Relaxed structures from a DFT study of an O vacancy near the interface of ZrO2/SiO2 on Si(001)

They can include metastable forms and reference structures, such as a clean host or a free molecule. Learned potentials proposed many of the starting structures, and made any amorphous part.

A periodic cell (H4O129Si122Zr33), relaxed in r2SCAN:
288
Lattice="10.8885 0 0 0 10.8885 0 1.0815 -0.3679 38.1182" pbc="T T T"
O 2.812 2.778 0.175
O 8.269 8.165 0.221
Si 4.011 3.882 0.301
Si 9.434 9.299 0.283
Si 1.561 1.766 0.439
Si 1.972 7.073 0.4
Si 7.169 7.004 0.51
Si 4.055 9.427 0.454
Si 7.486 1.831 0.591
Si 9.147 3.62 0.635
Si 0.203 8.176 1.573
Si 2.784 0.093 1.656
Si 8.453 0.057 1.746
Si 5.64 2.81 1.678
Si 3.001 5.497 1.748
Si 8.268 5.427 1.83
Si 5.592 8.229 1.766
Si 0.064 2.8 1.88
Si 4.224 1.427 3.017
Si 9.733 6.843 3.038
Si 1.475 9.577 3.037
Si 1.515 4.205 3.102
Si 6.984 9.619 3.077
Si 9.733 1.347 3.236
Si 6.874 4.151 3.19
Si 4.293 6.853 3.166
Si 5.577 0.076 4.425
Si 2.876 2.79 4.42
Si 2.857 8.241 4.43
Si 8.349 8.219 4.412
Si 0.201 -0.001 4.539
Si 8.291 2.762 4.487
Si 0.163 5.54 4.482
Si 5.592 5.516 4.576
Si 1.545 1.432 5.839
Si 6.911 1.426 5.835
Si 9.67 4.157 5.827
Si 1.502 6.907 5.833
Si 4.221 9.605 5.813
Si 9.669 9.558 5.847
Si 4.188 4.141 5.852
Si 6.995 6.895 5.853
Si 2.885 0.081 7.222
Si 8.294 0.064 7.167
Si 5.559 2.791 7.206
Si 11.035 2.792 7.186
Si 2.841 5.533 7.187
Si 8.326 5.518 7.227
Si 11.025 8.224 7.226
Si 5.595 8.254 7.19
Si 9.641 1.433 8.536
Si 4.217 6.879 8.546
Si 4.221 1.454 8.609
Si 1.482 4.189 8.553
Si 6.925 4.15 8.563
Si 9.666 6.888 8.615
Si 1.492 9.606 8.571
Si 6.948 9.626 8.56
Si 5.618 0.101 9.943
Si 10.974 0.065 9.909
Si 8.275 2.776 9.924
Si 2.839 2.857 9.931
Si 5.564 5.519 9.922
Si 2.873 8.248 9.92
Si 11.018 5.511 9.96
Si 8.289 8.28 9.953
Si 1.421 1.48 11.207
Si 4.22 4.187 11.34
Si 9.604 4.151 11.283
Si 1.5 6.9 11.292
Si 6.899 6.909 11.272
Si 4.264 9.614 11.264
Si 6.954 1.435 11.373
Si 9.615 9.653 11.366
Si 2.872 0.17 12.465
Si 10.902 2.735 12.631
Si 8.253 5.558 12.613
Si 11.021 8.269 12.644
Si 5.587 2.812 12.717
Si 2.866 5.587 12.69
Si 5.595 8.261 12.698
Si 8.251 0.083 12.846
Si 1.442 4.121 13.84
Si 1.547 9.728 13.817
Si 4.198 1.386 13.988
Si 9.641 6.898 13.98
Si 6.896 4.259 14.056
Si 4.162 7.007 14.113
Si 9.573 1.483 14.242
Si 6.913 9.548 14.239
Si 2.575 2.587 15.164
Si 10.857 5.311 15.168
Si 0.454 0.3 15.277
Si 3.183 8.865 15.253
Si 5.004 10.478 15.306
Si 5.747 5.847 15.392
Si 8.48 3.266 15.479
Si 8.158 7.898 15.534
O 1.512 1.468 15.721
O 9.732 4.276 15.824
O 6.959 6.841 15.883
H 0.767 5.999 16.21
O 3.09 3.36 16.495
H 5.261 0.023 16.711
O 2.418 8.681 16.723
O 11.136 10.317 16.653
O 5.036 5.351 16.778
O 7.668 3.06 16.901
O 8.907 8.131 16.991
Si 1.266 9.45 17.591
Si 2.533 3.513 18.003
O 0.96 3.94 17.974
O 10.046 5.971 18.07
Si 9.797 7.567 18.236
Si 4.507 5.851 18.254
O 11.217 8.344 18.315
Si 7.79 3.187 18.516
O 2.045 10.403 18.64
Si 10.579 4.588 18.745
O 3.409 4.706 18.681
O 2.788 2.108 18.752
O 9.348 3.516 18.842
O 7.334 1.768 19.139
O 6.852 4.378 19.184
Si 2.173 0.851 19.56
O 9.002 7.775 19.653
O 0.664 1.308 19.947
O 6.738 10.148 19.995
Si 7.558 0.648 20.296
O 10.991 4.89 20.267
O 9.172 0.385 20.389
Si 6.627 4.873 20.745
O 3.053 0.539 20.872
Si 10.468 1.042 21.087
O 6.46 6.469 21.097
Si 9.251 7.967 21.244
Zr 6.04 8.691 21.164
O 5.352 4.05 21.355
O 7.964 4.493 21.565
O 10.38 8.981 21.608
O 7.15 1.219 21.737
O 3.329 5.669 21.69
Zr 9.988 4.459 21.88
O 4.226 8.131 21.903
O 10.156 2.414 21.952
O 7.847 8.431 22.016
O 9.486 6.572 22.08
O 1.615 7.63 22.145
O 2.944 3.069 22.175
Si 3.996 4.28 22.187
O 11.113 0.253 22.359
Si 3.074 7.092 22.392
O 5.501 10.162 22.563
Zr 3.251 0.967 22.809
Zr 0.764 9.167 23.144
O 11.476 4.827 23.21
Zr 7.66 6.421 23.213
O 2.671 9.881 23.302
Zr 6.669 0.734 23.596
O 4.997 1.868 23.64
O 1.712 1.755 23.81
O 3.984 4.497 23.853
O 6.57 4.872 23.907
Zr 10.532 1.465 24.042
O 9.015 4.745 23.998
O 5.959 7.438 23.955
O 8.514 1.853 24.085
O 3.393 7.104 24.061
Zr 4.543 9.07 24.107
Zr 1.979 3.766 24.241
O 11.531 7.769 24.713
Zr 10.491 5.963 24.817
O 8.72 7.287 24.772
O 10.755 10.525 24.806
Zr 5.125 5.842 25.048
O 6.278 10.016 24.953
O 3.775 0.275 25.13
Zr 7.637 3.507 25.098
O 11.083 3.036 25.316
O 6.672 1.568 25.617
O 1.452 5.406 25.579
Zr 4.63 2.124 25.809
O 2.812 2.975 25.988
O 5.693 3.929 26.028
O 3.801 8.68 26.045
Zr 2.222 7.245 26.088
O 6.733 6.228 26.425
O 8.66 9.688 26.545
O 3.84 5.948 26.595
O 9.838 5.954 26.691
Zr 8.347 7.512 26.809
Zr 6.866 10.584 26.84
Zr 10.577 10.337 26.887
O 1.542 0.727 26.972
O 8.078 3.682 27.014
O 1.363 9.062 26.956
Zr 3.105 10.389 26.952
O 9.987 1.398 27.106
Zr 1.009 2.676 27.234
O 4.789 0.798 27.44
O 6.547 8.768 27.685
Zr 6.56 4.837 27.983
O 10.05 7.923 28.084
O 1.96 6.813 28.162
O 7.34 1.052 28.305
O 10.456 3.878 28.311
O 2.315 3.702 28.438
Zr 8.967 2.418 28.526
O 4.97 3.589 28.561
Zr 3.424 5.414 28.614
O 8.081 6.138 28.643
Zr 10.016 5.836 28.865
O 5.272 6.326 28.979
O 2.887 9.604 28.96
O 10.684 10.298 28.999
Zr 0.913 8.472 29.097
Zr 5.665 1.796 29.35
O 0.924 1.835 29.503
O 7.363 3.399 29.536
Zr 5.829 8.272 29.532
O 5.46 10.456 29.826
O 3.764 1.457 30.019
O 11.1 6.939 30.253
O 9.296 1.811 30.445
Zr 2.382 2.921 30.358
O 2.913 5.073 30.51
O 7.442 8.179 30.545
Zr 10.936 0.445 30.748
Zr 3.622 10.305 30.655
O 9.599 4.621 30.901
O 1.044 9.348 31.021
O 4.476 8.437 31.07
O 5.89 2.461 31.414
Zr 7.968 3.215 31.558
O 1.991 0.866 31.777
O 1.093 3.658 31.852
Si 10.621 4.49 32.136
Si 7.752 8.382 32.118
O 3.562 3.362 32.226
O 7.11 4.913 32.245
Zr 11.218 7.884 32.319
O 2.46 7.198 32.438
O 9.219 7.834 32.385
O 9.919 0.024 32.461
O 7.491 9.925 32.51
Zr 2.569 5.162 32.643
Si 4.879 2.576 32.691
O 7.87 1.68 32.81
O 11.27 5.816 32.779
O 6.556 7.56 32.94
O 3.228 9.828 32.881
Si 8.449 0.212 33.115
O 4.3 1.105 33.091
Si 2.784 0.472 33.166
O 4.772 5.917 33.157
Zr 4.119 7.954 33.163
O 9.799 3.604 33.261
Si 6.42 5.911 33.278
O 5.471 3.303 34.032
O 11.221 8.719 34.129
O 1.952 0.779 34.486
O 2.443 5.204 34.614
O 8.292 0.059 34.743
O 7.224 5.805 34.694
Si 10.009 3.443 34.916
O 3.436 7.605 35.017
O 11.529 2.882 35.266
O 8.809 2.512 35.436
O 9.271 7.465 35.434
O 3.506 2.531 35.52
O 9.665 4.912 35.492
Si 1.974 1.948 35.623
Si 5.132 2.792 35.56
Si 2.448 6.454 35.642
Si 10.763 8.143 35.561
Si 7.835 1.245 35.746
O 6.221 1.568 35.711
Si 8.507 6.053 35.67
O 11.833 6.99 35.934
O 5.439 3.798 36.813
O 10.798 9.229 36.803
O 1.864 1.269 37.095
O 2.867 5.897 37.114
O 7.868 6.007 37.166
O 8.168 0.803 37.257
H 10.717 3.671 37.424
H 5.781 9.641 37.364
O 4.05 7.929 38.09

A periodic cell (H4O129Si122Zr33, charge +2), relaxed in r2SCAN:
288
Lattice="10.8885 0 0 0 10.8885 0 1.0815 -0.3679 38.1182" pbc="T T T"
O 2.808 2.774 0.222
Si 4.008 3.875 0.276
O 8.274 8.155 0.271
Si 9.438 9.286 0.258
Si 1.557 1.752 0.417
Si 1.98 7.054 0.362
Si 4.067 9.418 0.429
Si 7.177 6.981 0.492
Si 7.494 1.818 0.552
Si 9.16 3.613 0.606
Si 0.215 8.162 1.576
Si 8.454 0.05 1.745
Si 2.794 0.082 1.653
Si 5.649 2.799 1.677
Si 8.282 5.405 1.833
Si 3.001 5.486 1.755
Si 5.598 8.217 1.762
Si 0.061 2.789 1.88
Si 4.231 1.417 3.001
Si 9.743 6.83 3.024
Si 1.483 9.567 3.025
Si 1.518 4.19 3.088
Si 6.991 9.606 3.062
Si 9.733 1.338 3.229
Si 6.881 4.138 3.183
Si 4.296 6.846 3.154
Si 5.587 0.068 4.428
Si 2.885 2.777 4.426
Si 2.864 8.235 4.44
Si 8.357 8.205 4.417
Si 0.207 -0.013 4.54
Si 8.297 2.754 4.501
Si 0.168 5.525 4.487
Si 5.596 5.504 4.576
Si 1.548 1.42 5.834
Si 6.917 1.414 5.835
Si 4.196 4.131 5.849
Si 9.676 4.148 5.828
Si 1.508 6.894 5.829
Si 6.999 6.883 5.846
Si 9.678 9.547 5.842
Si 4.23 9.6 5.809
Si 2.891 0.073 7.233
Si 8.303 0.052 7.179
Si 5.567 2.781 7.219
Si 11.043 2.782 7.199
Si 2.849 5.521 7.2
Si 8.331 5.51 7.239
Si 5.604 8.245 7.199
Si 11.033 8.214 7.236
Si 9.648 1.424 8.539
Si 4.225 6.872 8.546
Si 4.226 1.447 8.613
Si 6.933 4.142 8.568
Si 1.489 4.178 8.558
Si 9.671 6.881 8.617
Si 1.498 9.598 8.573
Si 6.954 9.615 8.564
Si 10.981 0.058 9.927
Si 8.283 2.767 9.944
Si 5.571 5.512 9.938
Si 2.881 8.24 9.935
Si 5.625 0.092 9.959
Si 2.845 2.847 9.953
Si 11.028 5.504 9.974
Si 8.296 8.271 9.972
Si 1.426 1.471 11.22
Si 9.615 4.145 11.289
Si 4.225 4.183 11.35
Si 1.508 6.895 11.298
Si 6.903 6.904 11.28
Si 4.271 9.604 11.271
Si 6.96 1.425 11.382
Si 9.619 9.649 11.376
Si 2.877 0.159 12.497
Si 8.262 5.55 12.638
Si 10.912 2.73 12.661
Si 5.592 2.806 12.735
Si 2.874 5.585 12.712
Si 5.602 8.256 12.723
Si 11.028 8.261 12.663
Si 8.258 0.077 12.868
Si 1.554 9.71 13.836
Si 1.449 4.125 13.854
Si 4.208 1.381 14.003
Si 9.65 6.892 13.989
Si 6.899 4.253 14.06
Si 4.166 7.008 14.128
Si 9.577 1.48 14.255
Si 6.921 9.543 14.253
Si 2.584 2.592 15.195
Si 10.871 5.313 15.201
Si 0.459 0.287 15.312
Si 3.192 8.868 15.296
Si 5.022 10.485 15.335
Si 5.751 5.836 15.426
Si 8.474 3.268 15.516
Si 8.174 7.891 15.562
O 1.515 1.465 15.702
O 9.734 4.274 15.808
O 6.973 6.83 15.874
H 0.789 6.008 16.226
O 3.094 3.348 16.521
H 5.294 0.038 16.732
O 11.155 10.314 16.678
O 5.034 5.335 16.787
O 2.433 8.697 16.751
O 7.647 3.078 16.91
O 8.929 8.138 16.991
Si 1.282 9.459 17.645
Si 2.524 3.508 18.037
O 0.955 3.943 17.959
O 10.054 5.973 18.044
Si 4.513 5.843 18.286
Si 9.808 7.564 18.256
O 11.231 8.336 18.324
Si 7.771 3.22 18.541
Si 10.578 4.593 18.75
O 3.403 4.707 18.689
O 2.057 10.416 18.677
O 2.779 2.106 18.776
O 9.341 3.529 18.814
O 7.294 1.814 19.159
O 6.847 4.439 19.165
Si 2.174 0.861 19.623
O 9 7.778 19.648
O 0.655 1.313 19.969
O 6.715 10.192 20.001
Si 7.534 0.69 20.321
O 10.995 4.907 20.258
O 9.151 0.434 20.369
Si 6.632 4.936 20.74
O 3.047 0.562 20.93
Si 10.437 1.072 21.099
O 6.466 6.532 21.075
Si 9.272 8.008 21.239
Zr 6.045 8.748 21.201
O 5.352 4.109 21.33
O 7.982 4.541 21.524
O 10.42 9.015 21.543
O 3.324 5.717 21.65
O 7.145 1.249 21.765
Zr 9.996 4.497 21.894
O 4.22 8.181 21.888
O 10.141 2.455 21.952
O 7.875 8.484 22.014
O 9.506 6.617 22.08
O 1.62 7.686 22.125
O 2.958 3.109 22.184
Si 3.997 4.335 22.17
O 11.044 0.278 22.382
Si 3.073 7.134 22.37
O 5.467 10.226 22.579
Zr 3.293 1.029 22.876
Zr 0.765 9.209 23.132
O 11.489 4.858 23.213
Zr 7.677 6.486 23.209
O 2.666 9.931 23.358
Zr 6.627 0.786 23.635
O 5.011 1.946 23.671
O 1.694 1.788 23.8
O 3.975 4.584 23.822
O 6.572 4.944 23.851
O 5.96 7.497 23.922
O 9.017 4.768 23.98
O 3.386 7.149 24.043
Zr 10.515 1.505 24.052
O 8.488 1.892 24.099
Zr 4.534 9.107 24.107
Zr 2.007 3.789 24.237
O 11.524 7.785 24.687
Zr 10.492 5.971 24.824
O 8.725 7.3 24.781
O 10.752 10.561 24.812
Zr 7.619 3.547 25.049
Zr 5.121 5.895 25.011
O 6.277 10.025 24.954
O 3.794 0.37 25.201
O 11.087 3.081 25.314
O 1.458 5.434 25.585
O 6.649 1.58 25.681
O 5.705 3.998 25.929
O 2.819 3.008 25.98
Zr 2.206 7.279 26.048
O 3.793 8.695 26.035
Zr 4.671 2.188 26.086
O 6.729 6.225 26.407
O 3.835 5.975 26.586
O 8.665 9.662 26.557
O 9.839 5.957 26.7
Zr 8.338 7.502 26.821
Zr 6.844 10.545 26.844
Zr 3.092 10.387 26.947
Zr 10.56 10.369 26.871
O 1.547 0.754 26.997
O 8.073 3.671 26.983
O 1.326 9.068 26.95
O 9.997 1.43 27.08
Zr 1.008 2.697 27.211
O 4.851 0.603 27.517
O 6.55 8.713 27.706
Zr 6.529 4.774 27.906
O 1.914 6.831 28.15
O 10.003 7.892 28.144
O 5.067 3.201 28.189
O 7.41 0.969 28.324
O 10.462 3.88 28.318
O 2.368 3.68 28.435
Zr 8.956 2.419 28.506
Zr 3.319 5.465 28.577
O 8.038 6.084 28.628
Zr 9.977 5.825 28.881
O 5.237 6.192 28.971
O 2.857 9.576 28.963
O 10.657 10.308 28.995
Zr 0.865 8.482 29.098
Zr 5.721 1.647 29.366
O 0.923 1.836 29.517
O 7.319 3.364 29.521
Zr 5.832 8.162 29.527
O 5.485 10.372 29.88
O 3.782 1.408 30.023
O 11.1 6.921 30.271
O 9.285 1.823 30.441
Zr 2.4 2.88 30.355
O 2.951 5.033 30.506
O 7.43 8.1 30.564
Zr 3.622 10.253 30.639
Zr 10.922 0.448 30.743
O 9.572 4.615 30.905
O 4.454 8.351 31.045
O 1.008 9.34 31.025
O 5.87 2.454 31.409
Zr 7.945 3.201 31.533
O 1.994 0.847 31.781
O 1.085 3.652 31.823
Si 10.609 4.47 32.124
Si 7.74 8.358 32.127
O 3.536 3.323 32.254
O 7.111 4.901 32.253
Zr 11.203 7.856 32.295
O 2.443 7.173 32.439
O 9.205 7.82 32.418
O 9.908 0.028 32.463
O 7.48 9.91 32.486
Zr 2.55 5.138 32.616
Si 4.871 2.553 32.689
O 7.845 1.672 32.812
O 11.254 5.789 32.787
O 3.245 9.803 32.864
O 6.542 7.548 32.966
Si 8.431 0.202 33.093
O 4.309 1.087 33.126
Zr 4.117 7.923 33.136
Si 2.795 0.446 33.155
O 4.767 5.889 33.16
O 9.806 3.57 33.258
Si 6.411 5.893 33.28
O 5.469 3.289 34.031
O 11.235 8.691 34.128
O 1.967 0.746 34.488
O 2.43 5.172 34.607
O 8.271 0.036 34.73
O 7.219 5.783 34.703
Si 10.011 3.415 34.898
O 3.438 7.584 35.017
O 11.527 2.852 35.278
O 8.819 2.487 35.453
Si 5.128 2.775 35.543
O 9.669 4.88 35.497
O 9.279 7.439 35.46
Si 10.776 8.113 35.543
Si 1.974 1.923 35.604
O 3.505 2.512 35.553
Si 2.45 6.43 35.611
Si 7.83 1.226 35.722
O 6.219 1.561 35.734
Si 8.514 6.024 35.651
O 11.845 6.974 35.968
O 5.431 3.787 36.81
O 10.796 9.209 36.797
O 1.861 1.25 37.094
O 2.881 5.868 37.1
O 8.162 0.773 37.246
O 7.883 5.978 37.167
H 5.791 9.631 37.341
H 10.758 3.694 37.417
O 4.058 7.917 38.1

A periodic cell (H4O129Si122Zr33, charge +1, net moment 1 μB), relaxed in r2SCAN:
288
Lattice="10.8885 0 0 0 10.8885 0 1.0815 -0.3679 38.1182" pbc="T T T"
O 2.851 2.766 0.18
O 8.315 8.148 0.229
Si 4.04 3.882 0.314
Si 9.465 9.298 0.293
Si 2.009 7.074 0.415
Si 1.596 1.76 0.454
Si 7.208 6.997 0.53
Si 4.102 9.416 0.455
Si 7.522 1.829 0.596
Si 9.192 3.615 0.637
Si 0.248 8.184 1.581
Si 2.833 0.087 1.657
Si 5.684 2.815 1.684
Si 8.495 0.057 1.753
Si 8.321 5.421 1.838
Si 3.043 5.497 1.76
Si 5.639 8.229 1.779
Si 0.108 2.802 1.892
Si 4.277 1.422 3.018
Si 9.789 6.839 3.043
Si 1.531 9.574 3.043
Si 1.566 4.202 3.113
Si 7.037 9.616 3.086
Si 9.785 1.341 3.241
Si 6.931 4.146 3.196
Si 4.347 6.847 3.174
Si 5.637 0.077 4.43
Si 2.937 2.788 4.423
Si 2.918 8.24 4.435
Si 8.411 8.218 4.417
Si 0.264 -0.001 4.542
Si 8.351 2.759 4.492
Si 0.224 5.542 4.489
Si 5.656 5.514 4.58
Si 1.612 1.428 5.842
Si 6.979 1.421 5.839
Si 9.737 4.152 5.829
Si 1.572 6.904 5.838
Si 4.289 9.6 5.816
Si 9.739 9.555 5.85
Si 4.258 4.136 5.854
Si 7.064 6.891 5.856
Si 2.958 0.079 7.222
Si 8.37 0.064 7.168
Si 0.221 2.792 7.187
Si 5.633 2.788 7.208
Si 2.922 5.535 7.188
Si 8.401 5.516 7.227
Si 0.213 8.224 7.227
Si 5.67 8.253 7.191
Si 9.722 1.43 8.539
Si 1.569 4.185 8.546
Si 4.303 1.444 8.608
Si 7.003 4.149 8.561
Si 4.301 6.879 8.552
Si 9.749 6.882 8.612
Si 1.574 9.6 8.572
Si 7.032 9.62 8.558
Si 5.705 0.091 9.94
Si 11.061 0.061 9.908
Si 8.357 2.78 9.92
Si 2.931 2.856 9.924
Si 5.656 5.521 9.925
Si 2.962 8.252 9.927
Si 8.377 8.277 9.948
Si 11.117 5.513 9.95
Si 1.522 1.473 11.194
Si 4.314 4.184 11.335
Si 9.704 4.157 11.263
Si 1.594 6.898 11.294
Si 6.998 6.91 11.277
Si 4.363 9.608 11.278
Si 7.041 1.428 11.361
Si 9.71 9.64 11.362
Si 2.98 0.182 12.468
Si 10.997 2.73 12.597
Si 8.391 5.583 12.605
Si 5.683 2.808 12.707
Si 2.969 5.585 12.687
Si 5.695 8.248 12.718
Si 11.124 8.268 12.652
Si 8.339 0.069 12.824
Si 1.52 4.124 13.806
Si 1.67 9.72 13.809
Si 4.297 1.403 14.008
Si 7.045 4.247 14.001
Si 9.757 6.915 14.023
Si 4.264 6.979 14.141
Si 9.691 1.451 14.193
Si 7.016 9.557 14.246
Si 2.632 2.597 15.138
Si 10.962 5.294 15.181
Si 0.561 0.283 15.257
Si 5.921 5.825 15.336
Si 3.303 8.859 15.25
Si 5.107 10.484 15.311
Si 8.624 3.223 15.409
Si 8.265 7.932 15.57
O 1.588 1.477 15.73
O 9.854 4.228 15.836
O 7.075 6.851 15.864
H 0.879 5.928 16.25
O 3.076 3.447 16.483
O 11.216 10.285 16.624
H 5.356 0.016 16.723
O 2.542 8.699 16.723
O 7.81 2.954 16.85
O 5.367 5.238 16.773
O 8.929 8.147 17.081
Si 1.329 9.395 17.554
Si 5.179 4.081 17.846
Si 2.572 3.428 18.029
O 10.051 5.946 18.059
O 1.068 4.008 18.171
O 11.319 8.245 18.238
Si 9.869 7.549 18.27
Si 7.871 3.064 18.449
O 2.761 1.931 18.561
O 3.806 4.307 18.709
O 1.992 10.3 18.71
Si 10.602 4.631 18.82
O 9.322 3.578 18.917
O 6.614 4.232 18.965
O 7.394 1.713 19.137
Si 2.156 0.792 19.526
O 9.251 7.747 19.771
O 0.702 1.404 19.935
O 6.852 10.076 19.903
O 5.996 6.618 20.2
O 9.279 0.344 20.301
Si 7.657 0.555 20.276
O 10.912 4.973 20.35
Si 6.406 5.102 20.514
O 3.076 0.524 20.808
Zr 5.945 8.618 20.931
Si 10.498 1.079 21.06
O 5.249 4.26 21.283
O 7.792 4.957 21.326
Si 9.224 7.884 21.379
O 3.093 5.723 21.608
O 7.269 1.118 21.713
O 7.628 7.978 21.845
O 4.157 8.123 21.848
O 10.033 2.417 21.916
Zr 9.85 4.478 21.905
O 2.839 3.12 22.033
O 1.512 7.832 22.045
O 9.966 9.104 22.04
Si 3.842 4.362 22.082
O 11.23 0.327 22.305
O 9.588 6.575 22.306
Si 2.925 7.159 22.312
O 5.688 9.953 22.486
Zr 3.108 1.063 22.73
O 11.358 4.765 23.198
Zr 0.702 9.275 23.204
O 4.911 1.696 23.266
Zr 7.621 6.404 23.354
O 2.71 9.977 23.38
Zr 6.555 0.7 23.532
O 3.893 4.542 23.745
O 1.622 1.879 23.825
O 6.48 4.83 23.876
Zr 10.461 1.555 24.048
O 8.908 4.714 23.979
O 3.258 7.129 23.972
O 5.872 7.362 23.959
Zr 4.531 9.008 23.965
O 8.409 1.839 24.129
Zr 1.936 3.826 24.274
O 11.448 7.817 24.686
Zr 10.414 5.986 24.79
O 8.646 7.305 24.817
O 10.724 10.624 24.811
Zr 5.011 5.813 25.035
O 6.109 10.028 24.95
Zr 7.494 3.462 25.099
O 3.649 0.634 25.397
O 10.986 3.078 25.35
O 1.371 5.478 25.528
O 6.417 1.617 25.575
O 3.683 8.751 25.918
O 2.717 3.122 26.04
O 5.586 4.012 26.012
Zr 2.133 7.323 26.044
Zr 4.54 2.235 26.332
O 6.664 6.212 26.417
O 8.582 9.678 26.539
O 3.738 6.023 26.585
O 9.786 5.973 26.682
Zr 6.74 10.547 26.832
Zr 8.268 7.503 26.866
Zr 3.031 10.406 26.938
Zr 10.478 10.394 26.907
O 7.977 3.645 27.006
O 1.248 9.089 26.952
O 1.463 0.769 27.082
O 9.917 1.438 27.113
Zr 0.933 2.705 27.256
O 4.818 0.556 27.622
O 6.472 8.741 27.723
Zr 6.471 4.786 27.964
O 1.814 6.834 28.133
O 9.927 7.907 28.156
O 7.341 0.986 28.293
O 5.015 3.18 28.289
O 10.39 3.894 28.328
O 2.311 3.696 28.474
Zr 8.888 2.424 28.551
Zr 3.233 5.495 28.616
O 7.991 6.09 28.636
Zr 9.941 5.84 28.898
O 5.169 6.206 28.969
O 2.817 9.556 28.966
O 10.592 10.316 29.015
Zr 11.702 8.501 29.111
Zr 5.69 1.59 29.464
O 0.869 1.865 29.562
O 7.287 3.386 29.561
Zr 5.757 8.19 29.569
O 3.726 1.397 30.05
O 5.442 10.378 29.972
O 11.062 6.937 30.267
Zr 2.366 2.896 30.397
O 9.228 1.809 30.46
O 2.898 5.066 30.524
O 7.367 8.106 30.578
Zr 3.526 10.246 30.673
Zr 10.88 0.46 30.779
O 9.556 4.623 30.914
O 0.998 9.358 31.028
O 4.378 8.348 31.054
O 5.843 2.45 31.447
Zr 7.919 3.223 31.588
O 1.951 0.857 31.81
O 1.063 3.665 31.861
Si 10.583 4.485 32.148
Si 7.709 8.369 32.141
O 3.525 3.351 32.258
O 7.073 4.924 32.266
Zr 11.185 7.876 32.342
O 9.183 7.835 32.392
O 9.882 0.039 32.488
O 2.415 7.186 32.475
O 7.463 9.923 32.493
Si 4.842 2.565 32.732
Zr 2.528 5.154 32.676
O 7.824 1.677 32.823
O 11.225 5.81 32.798
O 3.2 9.814 32.879
O 6.515 7.565 32.986
Si 8.404 0.209 33.131
O 4.268 1.097 33.136
Si 2.758 0.46 33.192
O 4.741 5.909 33.189
Zr 4.085 7.937 33.195
O 9.769 3.587 33.267
Si 6.388 5.909 33.318
O 5.453 3.3 34.055
O 11.199 8.71 34.142
O 1.937 0.754 34.521
O 2.413 5.195 34.639
O 7.206 5.799 34.722
O 8.241 0.044 34.753
Si 9.992 3.425 34.927
O 3.407 7.598 35.037
O 11.514 2.863 35.27
O 8.793 2.492 35.44
O 9.257 7.457 35.445
O 3.489 2.534 35.535
O 9.651 4.897 35.495
Si 1.962 1.937 35.647
Si 5.117 2.791 35.588
Si 10.746 8.138 35.58
O 6.202 1.565 35.741
Si 8.499 6.043 35.69
Si 2.425 6.444 35.671
Si 7.814 1.233 35.768
O 11.811 6.98 35.953
O 5.441 3.811 36.822
O 10.802 9.234 36.808
O 1.872 1.266 37.121
O 2.864 5.895 37.135
O 7.881 5.997 37.192
O 8.175 0.793 37.271
H 10.764 3.671 37.427
H 5.83 9.624 37.363
O 4.102 7.912 38.088
